Relaxed structures: F-43m GaAs(110) on F-43m ZnSe(110)

1 cell of GaAs(110) on 1 of ZnSe(110), with [1-10] along [1-10]; the film is strained by −0.1% and −0.1% in the plane and +0.2% along its normal. The learned potential PET-MAD placed the film on the substrate, for up to three pairs of terminations. DFT then relaxed up to 6 Å on each side of the interface, with the rest of the substrate held and the rest of the film rigid, and the same atoms of each slab alone.

The strained slab of F-43m GaAs(110) alone (12 As and 12 Ga atoms), relaxed in r2SCAN+rVV10:
24
Lattice="3.9914 0 0 0 5.6447 0 0 0 35.84" pbc="T T F"
As 3.984 4.26 6.68
Ga 1.987 3.07 7.351
Ga 3.991 5.471 8.834
As 1.995 1.245 8.935
Ga 1.992 2.675 10.934
As 3.988 4.099 10.901
As 1.99 1.252 12.916
Ga 3.986 5.484 12.916
Ga 1.99 2.661 14.917
As 3.986 4.075 14.917
As 1.99 1.252 16.918
Ga 3.986 5.484 16.918
Ga 1.99 2.661 18.919
As 3.986 4.075 18.919
As 1.99 1.252 20.92
Ga 3.986 5.484 20.92
Ga 1.99 2.661 22.921
As 3.986 4.075 22.921
As 1.992 1.278 24.937
Ga 3.988 5.5 24.903
As 3.99 4.065 26.901
Ga 1.995 2.648 27.005
Ga 3.983 0.245 28.487
As 1.988 1.435 29.16
